Relaxed surfaces of La3IrCl3 (I4132)

Miller indices refer to the conventional cell with roughly a = 11.8 Å. A slab's termination, or an adsorbate's site, needn't be the most stable one. Unless it was free, the lattice is the bulk crystal's, which may come from another functional.

A (110) slab with C added as an adsorbate (1 C, 12 Cl, 4 Ir and 12 La atoms), relaxed in RPBE with the first 18 atoms held:
29
Lattice="10.6422 0 0 -3.5474 10.0335 0 0 0 24.3983" pbc="T T F"
Cl 5.299 1.586 6.223
Cl -0.772 6.607 6.618
La 0.639 9.142 6.951
Cl 6.219 5.08 8.725
Cl 2.491 7.61 8.681
La -2.419 7.576 8.931
Ir -0.779 9.987 8.915
La 4.337 2.353 8.976
Cl 9.668 2.572 8.963
La 0.708 4.982 9.047
La 1.082 1.326 10.771
Cl 6.192 8.727 10.804
Ir 2.646 3.728 10.884
La 4.358 6.013 10.871
Ir -0.915 6.246 11.014
La 0.669 8.622 11.027
Cl 6.164 1.222 11.094
La 7.985 3.97 11.128
Cl 9.78 2.099 12.844
La 4.299 2.824 12.913
C 8.714 5.377 12.946
Ir 6.132 5.149 13.028
La 0.396 4.733 13.125
La 7.88 7.534 13.109
Cl 2.754 0.029 13.189
Cl 2.813 7.515 13.152
La 4.698 6.164 14.881
Cl 2.766 4.008 15.245
Cl 6.59 8.034 15.792

A (110) slab with C added as an adsorbate (1 C, 12 Cl, 4 Ir and 12 La atoms), relaxed in RPBE with the first 18 atoms held:
29
Lattice="10.6422 0 0 -3.5474 10.0335 0 0 0 24.3983" pbc="T T F"
Cl 5.299 1.586 6.223
Cl -0.772 6.607 6.618
La 0.639 9.142 6.951
Cl 6.219 5.08 8.725
Cl 2.491 7.61 8.681
La -2.419 7.576 8.931
Ir -0.779 9.987 8.915
La 4.337 2.353 8.976
Cl 9.668 2.572 8.963
La 0.708 4.982 9.047
La 1.082 1.326 10.771
Cl 6.192 8.727 10.804
Ir 2.646 3.728 10.884
La 4.358 6.013 10.871
Ir -0.915 6.246 11.014
La 0.669 8.622 11.027
Cl 6.164 1.222 11.094
La 7.985 3.97 11.128
C 1.617 5.937 11.126
Cl -0.809 2.471 12.875
La 4.353 2.683 12.938
La 7.839 7.338 12.938
Ir 6.064 5.084 12.979
Cl 2.637 0.029 13.128
La 0.99 4.986 13.126
Cl 2.438 7.262 14.566
La 4.897 5.988 15.134
Cl 3.241 3.616 15.46
Cl 7.015 7.724 15.798

A (110) slab (12 Cl, 4 Ir and 12 La atoms), relaxed in RPBE with the first 18 atoms held:
28
Lattice="10.6422 0 0 -3.5474 10.0335 0 0 0 24.3983" pbc="T T F"
Cl 5.299 1.586 6.223
Cl -0.772 6.607 6.618
La 0.639 9.142 6.951
Cl 6.219 5.08 8.725
Cl 2.491 7.61 8.681
La -2.419 7.576 8.931
Ir -0.779 9.987 8.915
La 4.337 2.353 8.976
Cl 9.668 2.572 8.963
La 0.708 4.982 9.047
La 1.082 1.326 10.771
Cl 6.192 8.727 10.804
Ir 2.646 3.728 10.884
La 4.358 6.013 10.871
Ir -0.915 6.246 11.014
La 0.669 8.622 11.027
Cl 6.164 1.222 11.094
La 7.985 3.97 11.128
La 0.913 4.831 12.847
Cl -0.802 2.438 12.927
La 7.867 7.375 12.928
La 4.407 2.758 12.972
Ir 6.126 5.103 12.988
Cl 2.721 0.033 13.173
Cl 2.803 7.402 13.209
La 4.852 6.165 14.95
Cl 2.918 3.999 15.269
Cl 6.825 8.034 15.677
